Relaxed surfaces of Sr4SnO6 (R-3c)

Miller indices refer to the conventional cell with roughly a = 9.8 Å, c = 11.9 Å. A slab's termination, or an adsorbate's site, needn't be the most stable one. Unless it was free, the lattice is the bulk crystal's, which may come from another functional.

A (11-20) slab (36 O, 6 Sn and 24 Sr atoms), relaxed in r2SCAN+rVV10:
66
Lattice="6.9528 0 0 -0.0345 9.8205 0 0 0 28.7919" pbc="T T F"
O 0.494 6.012 7.83
O 2.931 8.719 7.83
Sr 0.951 0.703 7.922
Sr 2.508 4.207 7.922
Sr 5.189 7.365 8.271
O 3.028 1.854 8.528
O 0.431 3.056 8.528
O 4.772 4.915 8.816
O 5.605 9.815 8.816
Sr 5.206 2.455 9.319
Sn 3.571 0 9.419
Sn 6.841 4.91 9.419
Sr 1.712 7.365 9.421
O 1.914 4.978 10.159
O 1.51 9.752 10.159
O 6.492 6.698 10.492
O 3.886 8.033 10.492
Sr 1.73 2.455 10.901
O 4.102 1.106 11.104
O 6.31 3.805 11.104
Sr 4.199 5.572 11.265
Sr 6.178 9.159 11.265
Sr 0.735 5.601 12.59
Sr 2.689 9.13 12.59
O 0.524 1.157 12.724
O 2.935 3.753 12.724
Sr 5.206 2.455 12.98
O 3.051 6.67 13.325
O 0.373 8.061 13.325
O 5.452 4.986 13.745
O 4.925 9.745 13.745
Sr 5.189 7.365 14.348
Sn 0 0 14.396
Sr 1.73 2.455 14.444
Sn 3.459 4.91 14.396
O 1.993 0.075 15.047
O 1.466 4.835 15.047
O 6.545 1.76 15.466
O 3.867 3.15 15.466
Sr 1.712 7.365 15.812
O 3.983 6.067 16.068
O 6.395 8.664 16.068
Sr 4.229 0.691 16.202
Sr 6.183 4.22 16.202
Sr 0.74 0.662 17.527
Sr 2.719 4.248 17.527
O 0.609 6.016 17.688
O 2.816 8.715 17.688
Sr 5.189 7.365 17.891
O 3.033 1.787 18.3
O 0.426 3.123 18.3
O 5.408 0.068 18.633
O 5.004 4.842 18.633
Sn 3.382 0 19.373
Sr 5.206 2.455 19.371
Sn 0.078 4.91 19.373
Sr 1.712 7.365 19.473
O 1.313 0.005 19.976
O 2.146 4.905 19.976
O 6.487 6.765 20.264
O 3.89 7.966 20.264
Sr 1.73 2.455 20.521
Sr 4.41 5.613 20.87
Sr 5.967 9.118 20.87
O 3.988 1.102 20.962
O 6.424 3.809 20.962

A (12-32) slab (48 O, 8 Sn and 32 Sr atoms), relaxed in r2SCAN+rVV10:
88
Lattice="9.8206 0 0 -0.0244 12.0526 0 0 0 26.7586" pbc="T T F"
Sr 7.407 3.214 7.303
O 8.448 5.296 7.928
O 9.55 2.388 7.986
Sr 0.413 6.926 8.094
O 5.564 2.194 8.203
O 1.597 4.77 8.179
Sr 2.144 1.933 8.427
O 1.019 11.764 8.705
Sr 5.796 12.018 8.801
O 7.979 11.063 8.937
Sn 9.721 4.074 9.1
O 1.685 8.857 9.172
Sn 9.713 10.098 9.157
O 8.722 8.337 9.514
Sr 4.188 8.128 9.747
O 4.912 5.653 9.973
Sr 7.408 6.161 9.959
Sr 9.066 1.077 10.133
O 8.023 3.485 10.13
Sr 2.523 5.045 10.351
O 0.104 5.752 10.445
Sr 2.434 10.992 10.427
O 3.737 1.068 10.475
O 1.162 2.972 10.452
Sr 5.638 3.028 10.531
O 4.809 10.376 10.504
O 6.643 0.626 10.978
O 0.094 10.499 11.157
Sr 7.309 9.892 11.286
O 5.991 7.793 11.533
Sr 0.664 7.9 11.619
O 3.101 7.191 11.658
Sn 4.857 0.002 11.892
Sn 4.874 6.041 12.021
O 6.662 5 12.292
Sr 9.137 4.162 12.389
Sr 2.437 2.166 12.498
O 3.719 4.382 12.452
O 9.759 1.376 12.744
O 3.086 11.378 12.791
O 4.949 1.641 13.175
Sr 4.173 9.042 13.249
Sr 7.359 0.977 13.255
O 5.973 10.95 13.256
Sr 7.299 7.035 13.503
O 8.66 9.114 13.503
Sr 0.639 11.022 13.51
O 9.708 6.371 13.583
O 4.898 6.636 14.015
O 1.727 8.687 13.968
O 1.118 3.63 14.306
Sr 2.4 5.846 14.26
Sr 5.521 3.85 14.369
O 7.996 3.011 14.466
Sn 9.783 1.971 14.738
Sn 9.8 8.009 14.867
Sr 4.173 0.111 15.139
O 1.736 0.821 15.1
O 8.667 0.218 15.225
Sr 7.324 10.173 15.473
O 4.719 9.565 15.602
O 8.015 7.386 15.78
Sr 9.019 4.984 16.227
O 4.733 2.26 16.313
O 3.675 5.04 16.306
O 1.101 6.944 16.284
Sr 2.379 9.072 16.331
O 0.004 9.689 16.255
Sr 2.314 2.966 16.407
O 6.635 4.527 16.628
Sr 5.592 6.934 16.626
Sr 7.25 1.851 16.8
O 9.746 2.358 16.786
Sr 0.624 11.937 17.011
O 5.911 11.727 17.245
Sn 4.92 9.966 17.601
O 3.128 11.208 17.587
Sn 4.937 3.937 17.659
O 6.655 9.001 17.821
Sr 8.837 8.047 17.958
O 3.794 8.3 18.053
Sr 2.693 6.078 18.332
O 3.24 3.241 18.58
O 9.093 5.818 18.556
Sr 4.424 1.086 18.664
O 6.209 2.716 18.831
O 5.108 5.624 18.772
Sr 7.25 4.798 19.455

A (10-11) slab (24 O, 4 Sn and 16 Sr atoms), relaxed in r2SCAN+rVV10 with the first 16 atoms held:
44
Lattice="6.9528 0 0 -0.0173 6.9528 0 0 0 28.5911" pbc="T T F"
Sn 3.442 3.45 11.943
O 1.447 2.934 12.338
O 3.04 5.444 12.459
Sr 6.154 1.71 12.71
O 0.35 6.408 13.424
Sr 2.678 0.736 13.681
Sr 5.171 5.184 13.681
O 3.954 3.05 13.938
Sr 1.695 4.21 14.653
O 4.923 0.362 14.904
O 0.477 1.962 15.024
Sn 6.901 6.918 15.42
O 6.389 4.922 15.815
O 1.943 6.522 15.935
Sr 5.171 2.673 16.186
O 2.913 3.833 16.901
Sr 1.493 4.219 7.943
O 0.494 2.055 8.241
O 4.89 0.628 8.25
Sn 6.764 0.106 8.596
O 6.306 5.035 8.707
O 1.73 6.397 8.986
Sr 5.256 2.821 9.258
O 2.929 3.808 9.884
Sr 4.159 6.148 10.109
Sr 1.827 1.59 10.196
O 6.583 0.469 10.614
Sr 0.705 5.213 11.239
O 3.879 1.471 11.474
O 5.423 4.006 11.517
Sr 1.725 1.724 17.086
Sr 4.212 6.101 17.157
O 6.524 0.48 17.369
Sr 0.7 5.145 18.154
O 3.8 1.392 18.289
O 5.455 3.938 18.52
Sn 3.426 3.4 18.987
O 1.446 2.766 19.312
Sr 6.084 1.595 19.47
O 3.259 5.423 19.524
O 0.169 6.51 20.261
Sr 2.452 0.632 20.357
Sr 5.401 4.914 20.749
O 4.188 2.698 20.777

A (22-43) slab (60 O, 10 Sn and 40 Sr atoms), relaxed in r2SCAN+rVV10 with the first 44 atoms held:
110
Lattice="9.8206 0 0 4.8859 16.3224 0 0 0 26.5473" pbc="T T F"
Sn 9.772 14.83 11.369
O 4.783 8.944 11.936
Sr 12.233 9.636 11.894
Sr 9.088 11.655 12.017
O 6.002 6.193 12.163
O 7.997 14.051 12.173
O 3.099 5.559 12.329
O 3.733 11.688 12.279
Sr 2.425 0.493 12.356
Sn 4.874 4.442 12.418
Sr 10.467 6.374 12.356
O 9.862 9.162 12.401
O 14.592 16.045 12.435
Sr 9.101 2.511 12.48
O 6.648 3.326 12.506
Sr 7.323 8.392 12.48
O 10.9 13.519 12.557
O 3.746 2.692 12.672
O 6.636 11.156 12.662
Sr 5.545 13.553 12.819
Sr 12.221 15.571 12.942
O 9.85 16.264 12.9
Sn 4.861 10.377 13.466
O 9.694 4.49 14.033
Sr 7.323 5.183 13.99
Sr 4.178 7.201 14.114
O 1.091 1.74 14.26
O 3.087 9.598 14.27
O 8.009 1.105 14.426
O 8.644 7.235 14.376
Sr 5.557 1.92 14.453
O 4.952 4.709 14.498
O 9.682 11.591 14.532
Sr 12.221 12.362 14.453
Sn 14.67 16.311 14.515
Sr 2.412 3.938 14.576
Sr 9.076 14.38 14.576
O 6.624 15.195 14.603
O 5.99 9.065 14.654
O 11.546 6.703 14.759
O 13.542 14.56 14.769
Sr 10.455 9.099 14.915
Sr 7.31 11.117 15.039
O 4.939 11.81 14.997
Sr 7.355 2.498 7.411
O 9.55 1.613 7.823
O 5.549 1.254 8.057
O 5.92 15.131 8.132
Sr 2.103 1.019 8.186
O 9.698 8.802 8.154
O 12.905 14.319 8.204
O 8.433 4.551 8.266
O 6.655 12.252 8.324
Sn 4.846 13.351 8.325
Sr 10.712 15.309 8.304
Sr 12.572 9.53 8.365
O 1.601 3.922 8.464
Sr 7.244 8.218 8.518
Sr 8.99 11.427 8.469
O 3.794 11.59 8.606
Sr 10.263 6.071 8.68
O 4.945 8.574 8.875
Sn 9.727 3.068 9.218
O 9.678 13.377 9.772
Sr 7.301 14.154 9.791
Sr 13.953 16.195 9.769
O 7.986 2.315 10.069
O 7.99 10.006 10.145
O 10.913 10.645 10.07
O 11.592 7.775 10.248
Sn 9.78 8.896 10.245
Sr 5.579 10.815 10.232
O 8.675 16.14 10.158
O 4.897 4.31 10.347
O 1.116 1.695 10.374
O 8.576 7.206 10.397
Sr 12.263 12.872 10.356
O 4.974 13.579 10.381
Sr 5.6 1.703 10.531
Sr 7.382 4.833 10.452
Sr 4.237 6.949 10.518
O 11.568 15.559 10.572
Sr 2.513 3.718 10.674
O 9.901 4.468 10.843
Sn 9.774 5.888 15.587
O 4.829 0.026 15.988
Sr 8.955 2.805 16.263
O 7.846 5.265 16.319
Sr 5.634 13.884 16.341
Sr 2.298 0.925 16.384
Sr 3.943 9.698 16.487
O 10.827 13.54 16.517
O 9.799 0.102 16.585
O 3.924 2.786 16.58
O 10.858 4.483 16.628
Sr 7.581 7.904 16.57
O 11.602 10.741 16.607
Sn 9.849 11.754 16.57
Sr 12.228 15.806 16.584
O 8.651 10.117 16.732
O 8.033 13.024 16.66
Sr 5.513 4.663 16.832
O 4.435 7.233 16.781
O 6.631 2.381 16.886
O 9.925 7.377 16.956
Sr 2.225 6.447 17.395
Sn 5.035 1.334 17.618
Sr 9.342 14.697 18.215
O 3.387 0.482 18.426
O 11.065 16.3 18.564

A (31-42) slab (60 O, 10 Sn and 40 Sr atoms), relaxed in r2SCAN+rVV10:
110
Lattice="6.9528 0 0 -0.069 21.9703 0 0 0 28.2399" pbc="T T F"
O 2.37 21.791 7.737
Sr 1.388 19.771 8.444
Sr 0.725 1.269 8.605
O 0.143 12.72 8.859
O 5.443 0.284 9.198
O 4.695 11.336 9.45
O 6.617 18.451 9.474
Sn 3.364 21.885 9.499
Sr 4.406 17.556 9.615
O 2.898 2 9.71
Sr 5.041 13.703 9.675
O 3.517 19.772 9.738
Sn 6.623 11.072 9.906
O 2.977 15.327 9.874
Sr 1.57 8.353 10.09
O 0.318 3.167 10.198
Sr 2.528 4.323 10.171
O 1.3 21.493 10.254
O 1.664 10.708 10.513
Sr 1.714 13.227 10.507
O 6.348 9.16 10.639
Sr 5.079 2.165 10.697
O 0.741 6.139 10.844
Sr 0.811 16.838 10.824
Sr 6.065 20.522 10.944
O 4.795 4.765 11.254
O 5.487 15.745 11.286
O 3.932 0.154 11.638
Sr 3.998 10.775 11.618
O 6.469 12.134 11.675
Sn 6.814 4.398 11.777
Sr 5.319 7.256 11.834
O 3.105 17.447 11.831
Sn 3.44 15.376 11.909
Sr 1.66 1.466 12
O 2.988 8.38 12.043
O 3.792 13.337 11.993
Sr 2.599 19.945 12.153
O 1.879 4.047 12.503
O 1.46 14.978 12.452
O 0.395 18.575 12.484
O 6.202 2.69 12.865
Sr 0.636 10.274 12.918
Sr 1.809 6.421 13.05
Sr 5.201 17.531 13.066
O 0.383 21.512 13.082
Sr 6.187 13.984 13.249
O 6.515 5.558 13.486
O 4.884 19.906 13.451
O 5.399 9.165 13.621
Sr 4.24 4.124 13.847
Sr 5.103 0.527 13.877
O 3.989 15.591 13.917
O 2.936 10.775 13.955
Sn 3.425 8.757 14.12
Sn 6.867 19.743 14.12
O 2.861 1.924 14.323
O 3.913 6.74 14.284
Sr 2.61 13.391 14.393
Sr 1.746 16.988 14.362
O 1.451 8.35 14.619
O 0.334 11.956 14.754
O 1.896 19.579 14.789
Sr 0.662 3.531 14.991
Sr 5.04 11.094 15.19
O 6.397 17.974 15.158
Sr 1.579 21.955 15.174
Sr 6.213 7.241 15.322
O 0.647 14.825 15.375
O 4.97 13.468 15.737
O 5.389 2.537 15.788
O 6.385 20.911 15.755
Sr 4.181 19.541 16.087
O 3.058 4.178 16.247
O 3.861 9.135 16.197
Sr 5.189 16.049 16.24
Sn 3.409 2.139 16.331
O 3.744 0.068 16.409
Sr 1.531 10.259 16.406
Sn 0.036 13.116 16.463
O 0.38 5.381 16.565
Sr 2.851 6.74 16.622
O 2.917 17.361 16.602
O 1.363 1.77 16.954
O 2.054 12.75 16.986
Sr 0.715 18.964 17.296
Sr 6.038 0.677 17.416
O 6.108 11.376 17.396
Sr 1.771 15.35 17.543
O 0.501 8.355 17.601
Sr 5.135 4.288 17.733
O 5.185 6.807 17.726
O 6.532 14.348 18.042
O 5.481 17.993 17.986
Sr 4.321 13.192 18.069
Sr 5.279 9.162 18.15
Sn 0.226 6.442 18.334
O 3.873 2.188 18.366
O 3.951 15.515 18.53
O 3.263 19.713 18.502
Sr 1.809 3.812 18.565
Sr 2.375 21.93 18.625
Sn 3.417 17.601 18.741
O 2.154 6.179 18.79
O 0.163 21.034 18.765
O 1.407 17.231 19.042
O 6.706 4.795 19.381
Sr 6.124 16.246 19.635
Sr 5.392 19.714 19.796
O 4.41 17.695 20.503

A (01-12) slab (36 O, 6 Sn and 24 Sr atoms), relaxed in r2SCAN+rVV10 with the first 26 atoms held:
66
Lattice="6.9528 0 0 0 9.845 0 0 0 30.1308" pbc="T T F"
Sr 1.695 0 12.61
Sr 5.171 1.376 12.61
Sr 1.695 3.547 12.61
Sr 5.171 4.922 12.61
O 0.35 5.97 13.292
O 3.826 8.797 13.292
O 2.913 1.692 13.935
O 6.389 3.23 13.935
Sr 2.66 6.696 14.379
Sr 6.137 8.072 14.379
O 4.906 5.567 14.98
O 1.43 9.2 14.98
Sn 3.425 0 15.065
Sn 6.901 4.922 15.065
O 5.42 0.645 15.15
O 1.943 4.278 15.15
Sr 0.713 1.773 15.751
Sr 4.189 3.149 15.751
O 0.46 6.615 16.195
O 3.936 8.153 16.195
O 3.023 1.048 16.839
O 6.5 3.875 16.839
Sr 5.154 0 17.521
Sr 1.678 4.922 17.521
Sr 5.154 6.298 17.521
Sr 1.678 8.469 17.521
Sr 5.364 6.202 8.085
Sr 1.888 8.566 8.085
O 0.796 1 8.48
O 4.272 3.922 8.48
O 3.225 6.735 8.907
O 6.701 8.032 8.907
Sr 2.88 1.885 9.532
Sr 6.356 3.038 9.532
O 4.994 0.635 10.014
O 1.518 4.287 10.014
Sn 3.444 4.936 10.053
Sn 6.92 9.831 10.053
O 5.512 5.636 10.341
O 2.035 9.131 10.341
Sr 0.786 6.674 10.903
Sr 4.263 8.094 10.903
O 0.485 1.678 11.317
O 3.961 3.244 11.317
O 3.053 5.984 11.858
O 6.529 8.783 11.858
O 0.362 0.978 18.288
O 3.838 3.945 18.288
O 2.899 6.658 18.857
O 6.376 8.109 18.857
Sr 2.615 1.783 19.514
Sr 6.091 3.139 19.514
O 4.815 0.566 19.822
O 1.339 4.356 19.822
Sn 3.302 4.939 20.041
Sn 6.779 9.829 20.041
O 5.348 5.617 20.345
O 1.872 9.15 20.345
Sr 0.696 6.719 20.566
Sr 4.172 8.048 20.566
O 0.44 1.578 21.178
O 3.917 3.345 21.178
O 2.95 6.167 21.79
O 6.426 8.601 21.79
Sr 4.772 4.928 22.533
Sr 1.296 9.84 22.533

A (01-11) slab (60 O, 10 Sn and 40 Sr atoms), relaxed in r2SCAN+rVV10 with the first 38 atoms held:
110
Lattice="9.845 0 0 -4.9225 14.7309 0 0 0 27.1229" pbc="T T F"
Sr -3.149 12.088 11.431
O 1.692 2.443 11.559
Sn 0 13.037 11.823
O 3.23 8.9 12.087
Sr 3.149 13.986 12.215
O -1.048 6.269 12.335
Sr 0 4.033 12.403
Sr 3.547 4.033 12.403
O -0.645 11.128 12.408
O 4.278 11.669 12.397
O 8.797 1.796 12.47
Sr -1.773 8.81 12.59
O -1.692 13.896 12.718
Sn 4.922 9.76 12.982
O 1.692 5.623 13.246
Sr 1.773 10.709 13.374
O 5.97 2.992 13.494
Sr 1.376 0.755 13.561
Sr 4.922 0.755 13.561
O 5.567 7.85 13.567
O 0.645 8.391 13.556
O 1.048 13.25 13.629
Sr 6.696 5.533 13.749
O -3.23 10.619 13.877
Sn 0 6.482 14.141
O 3.23 2.345 14.405
Sr 3.149 7.431 14.533
O -0.645 4.573 14.726
O 4.278 5.113 14.715
Sr -1.376 12.209 14.72
Sr 4.922 12.209 14.72
O 3.875 14.445 14.653
O 3.875 9.972 14.788
Sr 8.072 2.255 14.908
O -1.692 7.341 15.036
Sn 4.922 3.204 15.3
O -3.23 13.799 15.564
Sr 1.773 4.154 15.692
O -0.97 9.503 7.612
O 3.716 4.711 7.8
Sr 8.526 2.7 8.049
Sr 3.21 6.933 8.114
O 0.5 6.204 8.39
Sn 0.08 8.105 8.427
O 3.135 12.646 8.44
Sr 5.19 13.617 8.583
O 6.759 3.971 8.726
O 1.034 1.497 8.82
O 5.566 6.912 8.945
Sr 6.693 9.268 8.887
O 1.802 8.896 9.088
Sr 1.496 13.998 9.111
Sr 1.94 3.861 9.208
O 5.899 11.47 9.219
Sn 5.003 4.719 9.325
O 8.117 0.949 9.616
Sr -0.068 10.828 9.703
Sr -1.834 5.783 9.959
Sr 3.553 10.871 9.992
O -0.955 13.051 9.978
O -0.545 3.595 10.095
O 4.254 2.966 10.163
O -0.948 8.323 10.161
Sr 3.151 0.733 10.359
O 3.126 5.797 10.372
Sn 0.003 1.553 10.622
O 1.635 12.156 10.938
Sr 6.637 2.552 11.073
O -4.313 14.387 11.105
Sr 4.891 7.248 11.241
O 5.655 0.235 11.31
O 5.948 5.065 11.252
O 6.045 9.46 11.253
Sr 1.413 7.403 11.355
Sr 6.286 8.838 15.75
O 5.621 1.265 15.814
O 0.661 1.854 15.913
O 1.109 6.79 15.881
Sr -0.042 8.936 15.85
O 0.952 11.189 15.878
O 6.564 4.096 16.172
Sr 1.811 13.751 16.155
Sn 4.903 14.716 16.556
Sr 3.082 0.857 16.694
O -1.817 10.541 16.809
O 3.937 7.928 16.958
O 4.308 12.718 16.978
O 3.976 3.226 17.147
Sr -1.374 5.394 17.131
O 8.164 0.863 17.323
Sr 3.148 10.66 17.332
O -0.638 13.371 17.336
Sr 4.866 5.418 17.409
Sn -0.054 11.326 17.686
O 0.944 4.752 17.899
Sr 6.438 2.326 17.995
O 6.692 7.388 18.04
Sr -3.225 12.477 18.015
O 1.239 0.165 18.206
Sr 1.723 6.937 18.241
O 0.414 9.27 18.207
Sr 0.147 2.581 18.505
O 1.587 12.135 18.557
Sn 4.942 8.135 18.682
O 5.413 10.029 18.723
O 7.981 3.732 18.752
Sr -1.88 9.318 19.083
O -1.243 11.596 19.45
O 3.904 6.75 19.526
Sr 0.106 13.431 19.666

A (01-12) slab (36 O, 6 Sn and 24 Sr atoms), relaxed in r2SCAN+rVV10:
66
Lattice="6.9528 0 0 0 9.845 0 0 0 30.1308" pbc="T T F"
Sr 1.907 9.41 7.666
Sr 1.718 3.655 8.029
O 0.741 6.12 8.469
O 3.871 8.6 8.462
O 2.68 1.525 8.739
O 6.631 3.29 9.031
Sr 6.109 8.003 9.635
Sr 2.791 6.695 9.77
O 1.471 9.133 9.948
Sn 3.49 0.051 10.08
Sn 6.925 5.006 10.07
O 5.011 5.675 10.126
O 2.116 4.261 10.246
O 5.433 0.65 10.298
Sr 4.375 3.165 10.676
Sr 0.707 1.735 10.768
O 0.552 6.607 11.353
O 3.969 8.223 11.354
O 3.004 1.129 11.788
O 6.555 3.89 11.871
Sr 1.738 4.823 12.578
Sr 1.706 8.469 12.629
Sr 5.113 0.072 12.654
Sr 5.234 6.281 12.663
O 0.352 1.05 13.297
O 3.891 3.846 13.319
O 2.933 6.586 13.905
O 6.371 8.177 13.935
Sr 2.652 1.801 14.378
Sr 6.149 3.158 14.375
O 4.91 0.661 15.028
O 1.447 4.249 14.961
Sn 6.918 0 15.065
Sn 3.442 4.922 15.065
O 1.974 9.184 15.102
O 5.437 5.596 15.169
Sr 0.735 6.687 15.756
Sr 4.232 8.044 15.752
O 0.512 1.668 16.196
O 3.951 3.259 16.226
O 2.993 5.999 16.812
O 6.532 8.795 16.834
Sr 5.178 1.376 17.502
Sr 1.65 3.564 17.467
Sr 1.771 9.773 17.477
Sr 5.146 5.022 17.552
O 0.329 5.955 18.26
O 3.879 8.716 18.343
O 2.915 1.622 18.777
O 6.331 3.238 18.777
Sr 6.177 8.11 19.362
Sr 2.509 6.68 19.454
O 1.451 9.195 19.833
O 4.768 5.584 19.884
O 1.873 4.17 20.005
Sn 6.912 4.839 20.061
Sn 3.394 9.794 20.051
O 5.413 0.712 20.183
Sr 4.093 3.15 20.361
Sr 0.775 1.842 20.495
O 0.253 6.555 21.1
O 4.204 8.32 21.392
O 3.013 1.245 21.669
O 6.142 3.725 21.661
Sr 5.166 6.19 22.102
Sr 4.977 0.435 22.464
